Relaxed structures: Im-3m V(110) on C2/m Al2O3(100)

8 cells of V(110) on 3 of Al2O3(100), with [001] along [010]; the film is strained by −0.1% and −2.5% in the plane and +1.7% along its normal. The learned potential PET-MAD placed the film on the substrate, for up to three pairs of terminations. DFT then relaxed up to 6 Å on each side of the interface, with the rest of the substrate held and the rest of the film rigid, and the same atoms of each slab alone.

The interface (Al48O72V48), relaxed in r2SCAN+rVV10:
168
Lattice="2.9028 0 0 0 16.8291 0 0 0 48" pbc="T T F"
O 1.452 1.139 7.15
O 1.451 4.311 7.175
O 1.452 6.749 7.15
O 1.451 9.92 7.175
O 1.452 12.358 7.15
O 1.451 15.53 7.175
Al 0 5.534 7.409
Al 0 11.144 7.409
Al 0 16.753 7.409
Al 1.452 2.719 7.989
Al 1.452 8.329 7.989
Al 1.452 13.938 7.989
O 0.001 2.703 9.004
O 0.001 8.312 9.004
O 0.001 13.922 9.004
O 0.001 5.559 9.228
O 0.001 11.168 9.228
O 0.001 16.778 9.228
Al 1.452 5.522 10.194
Al 1.452 11.132 10.194
Al 1.452 16.742 10.194
Al 0.001 2.798 10.886
Al 0.001 8.408 10.886
Al 0.001 14.018 10.886
O 1.452 3.965 10.978
O 1.452 9.575 10.978
O 1.452 15.184 10.978
O 1.452 1.454 11.084
O 1.452 7.064 11.084
O 1.452 12.674 11.084
O 0 2.636 12.832
O 0 8.245 12.832
O 0 13.855 12.832
O 0 0.106 12.96
Al 1.451 1.284 13.002
O 0 5.715 12.96
Al 1.451 6.894 13.002
O 0 11.325 12.96
Al 1.451 12.503 13.002
Al 0 4.162 13.77
Al 0 9.772 13.77
Al 0 15.382 13.77
O 1.451 4.113 14.751
O 1.451 9.723 14.751
O 1.451 15.332 14.751
O 1.451 1.406 14.86
O 1.451 7.016 14.86
O 1.451 12.625 14.86
Al 0 1.357 15.842
Al 0 6.966 15.842
Al 0 12.576 15.842
Al 1.451 4.235 16.61
Al 1.451 9.845 16.61
Al 1.451 15.454 16.61
O 0 5.413 16.652
O 0 11.023 16.652
O 0 16.632 16.652
O 0 2.883 16.78
O 0 8.493 16.78
O 0 14.102 16.78
O 1.451 4.061 18.533
O 1.451 9.671 18.533
O 1.451 15.28 18.533
O 1.451 1.531 18.661
Al 0 2.709 18.703
O 1.451 7.141 18.661
Al 0 8.319 18.703
O 1.451 12.75 18.661
Al 0 13.928 18.703
Al 1.451 5.587 19.471
Al 1.451 11.197 19.471
Al 1.451 16.807 19.471
O 0 5.538 20.453
O 0 11.148 20.453
O 0 16.757 20.453
O 0 2.831 20.562
O 0 8.441 20.562
O 0 14.051 20.562
Al 1.451 2.782 21.544
Al 1.451 8.392 21.544
Al 1.451 14.001 21.544
Al 0 0.05 22.312
Al 0 5.66 22.312
Al 0 11.27 22.312
O 1.451 1.228 22.354
O 1.451 6.838 22.354
O 1.451 12.448 22.354
O 1.451 4.308 22.482
O 1.451 9.918 22.482
O 1.451 15.528 22.482
O 2.901 5.49 24.236
O 0.005 16.703 24.223
O 0.012 2.951 24.303
O 2.9 11.095 24.281
O 2.901 14.173 24.349
Al 1.461 4.135 24.364
Al 1.451 15.347 24.376
O 2.889 8.583 24.479
Al 1.44 9.753 24.538
Al 0.021 1.415 25.127
Al 2.877 6.998 25.235
Al 2.901 12.63 25.177
O 1.474 1.377 26.116
O 1.472 4.189 26.2
O 1.424 6.888 26.205
O 1.45 12.633 26.166
O 1.45 15.496 26.22
O 1.44 9.919 26.449
Al 0.022 4.152 27.157
Al 2.901 15.502 27.184
Al 2.892 9.849 27.519
Al 1.486 1.42 27.98
Al 1.452 12.792 27.991
O 2.894 0.167 28.102
O 0.079 2.661 28.074
Al 1.417 6.91 28.1
O 2.875 8.122 28.058
O 0.005 13.997 28.074
O 2.847 5.588 28.155
O 2.895 11.555 28.307
V 2.872 8.617 30.083
V 2.768 0.406 30.241
V 2.737 5.082 30.179
V 1.476 10.754 30.162
V 0.008 12.961 30.286
V 1.008 2.531 30.439
V 1.447 15.108 30.57
V 1.375 6.793 30.89
V 2.893 10.844 32.339
V 1.448 12.907 32.342
V 1.328 0.435 32.411
V 2.729 2.509 32.429
V 2.866 15.109 32.436
V 1.324 4.592 32.513
V 1.428 8.897 32.472
V 2.846 6.737 32.776
V 1.426 10.94 34.528
V 2.844 0.388 34.586
V 1.392 2.457 34.575
V 2.848 4.553 34.65
V 2.874 8.902 34.648
V 2.877 12.976 34.56
V 1.411 15.102 34.554
V 1.41 6.728 34.703
V 1.416 0.392 36.756
V 2.868 2.495 36.756
V 1.416 4.599 36.756
V 2.868 6.703 36.756
V 1.416 8.806 36.756
V 2.868 10.91 36.756
V 1.416 13.014 36.756
V 2.868 15.117 36.756
V 2.863 0.389 38.912
V 1.412 2.493 38.912
V 2.863 4.596 38.912
V 1.412 6.7 38.912
V 2.863 8.804 38.912
V 1.412 10.907 38.912
V 2.863 13.011 38.912
V 1.412 15.115 38.912
V 1.406 0.386 40.92
V 2.858 2.49 40.92
V 1.406 4.593 40.92
V 2.858 6.697 40.92
V 1.406 8.801 40.92
V 2.858 10.904 40.92
V 1.406 13.008 40.92
V 2.858 15.112 40.92

The strained slab of Im-3m V(110) alone (V48), relaxed in r2SCAN+rVV10:
48
Lattice="2.9028 0 0 0 16.8291 0 0 0 24" pbc="T T F"
V 0.001 0.425 6.737
V 1.453 2.529 6.737
V 0.001 4.632 6.737
V 1.453 6.736 6.737
V 0.001 8.84 6.737
V 1.453 10.943 6.737
V 0.001 13.047 6.737
V 1.453 15.151 6.737
V 1.454 0.426 8.767
V 0.002 2.529 8.767
V 1.454 4.633 8.767
V 0.002 6.737 8.767
V 1.454 8.84 8.767
V 0.002 10.944 8.767
V 1.454 13.047 8.767
V 0.002 15.151 8.767
V 0.003 0.426 10.878
V 1.454 2.529 10.878
V 0.003 4.633 10.878
V 1.454 6.737 10.878
V 0.003 8.84 10.878
V 1.454 10.944 10.878
V 0.003 13.048 10.878
V 1.454 15.151 10.878
V 1.454 0.426 13.06
V 0.003 2.529 13.06
V 1.454 4.633 13.06
V 0.003 6.737 13.06
V 1.454 8.84 13.06
V 0.003 10.944 13.06
V 1.454 13.047 13.06
V 0.003 15.151 13.06
V 2.901 0.423 15.217
V 1.449 2.526 15.217
V 2.901 4.63 15.217
V 1.449 6.734 15.217
V 2.901 8.837 15.217
V 1.449 10.941 15.217
V 2.901 13.045 15.217
V 1.449 15.148 15.217
V 1.444 0.42 17.225
V 2.896 2.523 17.225
V 1.444 4.627 17.225
V 2.896 6.731 17.225
V 1.444 8.834 17.225
V 2.896 10.938 17.225
V 1.444 13.042 17.225
V 2.896 15.145 17.225
